Relaxed structures from a DFT study of MoO2 adsorbed on Mo/N-terminated β-Mo2N(001)

They can include metastable forms and reference structures, such as a clean host or a free molecule. Learned potentials proposed many of the starting structures, and made any amorphous part.

A slab (Mo73N36O2), relaxed in rev-vdW-DF2 with the first 72 atoms held:
111
Lattice="12.0037 0 0 -3.0009 9.0027 0 0 0 25" pbc="T T F"
Mo 1.511 1.5 6
Mo 7.512 1.5 6
Mo -1.49 4.501 6
Mo 4.511 4.501 6
Mo 1.51 7.502 6
Mo 7.512 7.502 6
N 0.01 0 6.094
N 6.012 0 6.094
N 3.011 3.001 6.094
N 9.013 3.001 6.094
N 0.01 6.002 6.094
N 6.012 6.002 6.094
Mo 4.511 1.5 6.188
Mo 10.513 1.5 6.188
Mo 1.511 4.501 6.188
Mo 7.512 4.501 6.188
Mo -1.49 7.502 6.188
Mo 4.511 7.502 6.188
Mo 3.011 0 7.997
Mo 9.013 0 7.997
Mo 0.01 3.001 7.997
Mo 6.012 3.001 7.997
Mo 3.011 6.002 7.997
Mo 9.013 6.002 7.997
N 1.511 1.5 8.091
N 7.512 1.5 8.091
N -1.49 4.501 8.091
N 4.511 4.501 8.091
N 1.51 7.502 8.091
N 7.512 7.502 8.091
Mo 0.01 0 8.185
Mo 6.012 0 8.185
Mo 3.011 3.001 8.185
Mo 9.013 3.001 8.185
Mo 0.01 6.002 8.185
Mo 6.012 6.002 8.185
Mo 4.511 1.5 9.993
Mo 10.513 1.5 9.993
Mo 1.511 4.501 9.993
Mo 7.512 4.501 9.993
Mo -1.49 7.502 9.993
Mo 4.511 7.502 9.993
N 3.011 0 10.088
N 9.013 0 10.088
N 0.01 3.001 10.088
N 6.012 3.001 10.088
N 3.011 6.002 10.088
N 9.013 6.002 10.088
Mo 1.511 1.5 10.182
Mo 7.512 1.5 10.182
Mo -1.49 4.501 10.182
Mo 4.511 4.501 10.182
Mo 1.51 7.502 10.182
Mo 7.512 7.502 10.182
Mo 0.01 0 11.99
Mo 6.012 0 11.99
Mo 3.011 3.001 11.99
Mo 9.013 3.001 11.99
Mo 0.01 6.002 11.99
Mo 6.012 6.002 11.99
N 4.511 1.5 12.084
N 10.513 1.5 12.084
N 1.511 4.501 12.084
N 7.512 4.501 12.084
N -1.49 7.502 12.084
N 4.511 7.502 12.084
Mo 3.011 0 12.178
Mo 9.013 0 12.178
Mo 0.01 3.001 12.178
Mo 6.012 3.001 12.178
Mo 3.011 6.002 12.178
Mo 9.013 6.002 12.178
N 9.008 3.008 14.028
N 0.024 5.992 14.049
N 5.998 6.011 14.049
N -2.985 8.995 14.028
N 6.01 0.001 14.053
Mo 1.497 1.485 14.13
Mo 7.526 1.517 14.13
N 3.013 3 14.052
Mo 10.505 4.481 14.134
Mo 7.521 7.522 14.134
Mo 1.559 4.541 14.24
Mo 4.5 4.511 14.162
Mo 1.521 7.493 14.163
Mo 4.464 7.462 14.239
Mo 4.511 1.5 14.263
Mo 10.514 1.5 14.257
Mo 7.514 4.514 14.257
Mo -1.49 7.489 14.258
Mo 3.033 3.007 16.048
Mo 5.993 3.002 15.97
Mo 0.012 6.025 16.04
Mo 3.012 6.002 15.986
Mo 6.013 5.977 16.04
Mo 9.014 6.002 15.971
Mo 0.03 9.002 15.971
Mo 2.99 8.994 16.048
Mo 9.1 0.095 16.079
Mo -0.076 2.906 16.077
Mo 11.996 0.016 16.17
N 1.57 1.496 16.247
N 7.452 1.505 16.248
Mo 9.031 2.983 16.17
N -1.477 4.549 16.258
N 4.503 4.514 16.349
N 1.52 7.488 16.349
N 7.499 7.454 16.258
Mo 10.511 1.498 17.86
O 11.809 0.198 18.183
O 9.218 2.803 18.183

A slab (Mo73N36O2), relaxed in rev-vdW-DF2 with the first 72 atoms held:
111
Lattice="12.0037 0 0 -3.0009 9.0027 0 0 0 25" pbc="T T F"
Mo 1.511 1.5 6
Mo 7.512 1.5 6
Mo -1.49 4.501 6
Mo 4.511 4.501 6
Mo 1.51 7.502 6
Mo 7.512 7.502 6
N 0.01 0 6.094
N 6.012 0 6.094
N 3.011 3.001 6.094
N 9.013 3.001 6.094
N 0.01 6.002 6.094
N 6.012 6.002 6.094
Mo 4.511 1.5 6.188
Mo 10.513 1.5 6.188
Mo 1.511 4.501 6.188
Mo 7.512 4.501 6.188
Mo -1.49 7.502 6.188
Mo 4.511 7.502 6.188
Mo 3.011 0 7.997
Mo 9.013 0 7.997
Mo 0.01 3.001 7.997
Mo 6.012 3.001 7.997
Mo 3.011 6.002 7.997
Mo 9.013 6.002 7.997
N 1.511 1.5 8.091
N 7.512 1.5 8.091
N -1.49 4.501 8.091
N 4.511 4.501 8.091
N 1.51 7.502 8.091
N 7.512 7.502 8.091
Mo 0.01 0 8.185
Mo 6.012 0 8.185
Mo 3.011 3.001 8.185
Mo 9.013 3.001 8.185
Mo 0.01 6.002 8.185
Mo 6.012 6.002 8.185
Mo 4.511 1.5 9.993
Mo 10.513 1.5 9.993
Mo 1.511 4.501 9.993
Mo 7.512 4.501 9.993
Mo -1.49 7.502 9.993
Mo 4.511 7.502 9.993
N 3.011 0 10.088
N 9.013 0 10.088
N 0.01 3.001 10.088
N 6.012 3.001 10.088
N 3.011 6.002 10.088
N 9.013 6.002 10.088
Mo 1.511 1.5 10.182
Mo 7.512 1.5 10.182
Mo -1.49 4.501 10.182
Mo 4.511 4.501 10.182
Mo 1.51 7.502 10.182
Mo 7.512 7.502 10.182
Mo 0.01 0 11.99
Mo 6.012 0 11.99
Mo 3.011 3.001 11.99
Mo 9.013 3.001 11.99
Mo 0.01 6.002 11.99
Mo 6.012 6.002 11.99
N 4.511 1.5 12.084
N 10.513 1.5 12.084
N 1.511 4.501 12.084
N 7.512 4.501 12.084
N -1.49 7.502 12.084
N 4.511 7.502 12.084
Mo 3.011 0 12.178
Mo 9.013 0 12.178
Mo 0.01 3.001 12.178
Mo 6.012 3.001 12.178
Mo 3.011 6.002 12.178
Mo 9.013 6.002 12.178
N 9.029 2.988 14.043
N 6.002 6.009 14.042
N 6 0.02 14.051
Mo 7.533 1.509 14.139
N 3.014 3.002 14.055
Mo -1.489 4.475 14.139
Mo 4.514 4.524 14.139
N 0.014 5.995 14.055
Mo 7.495 7.489 14.138
N -2.972 8.978 14.051
Mo 1.528 1.486 14.156
Mo 10.519 1.473 14.248
Mo 7.515 4.498 14.245
Mo 1.498 7.511 14.156
Mo 4.511 7.523 14.248
Mo 4.468 1.463 14.258
Mo 1.514 4.499 14.261
Mo -1.44 7.533 14.259
Mo 0.009 0.039 16.04
Mo 0.014 2.994 15.976
Mo 2.975 2.993 16.047
Mo 0.053 6.002 16.047
Mo 3.015 6.002 15.977
Mo 0.014 9 15.984
Mo 3.019 8.957 16.04
Mo 6.016 8.999 15.976
Mo 6.006 2.998 16.105
Mo 8.934 3.067 16.095
Mo 6.098 5.928 16.096
Mo 9.025 5.996 16.104
N 7.523 1.439 16.271
N -1.418 4.469 16.267
N 4.446 4.526 16.268
N 7.508 7.556 16.271
N 1.522 1.485 16.351
N 1.506 7.511 16.351
Mo 7.515 4.498 17.791
O 6.21 3.198 18.108
O 8.823 5.795 18.107
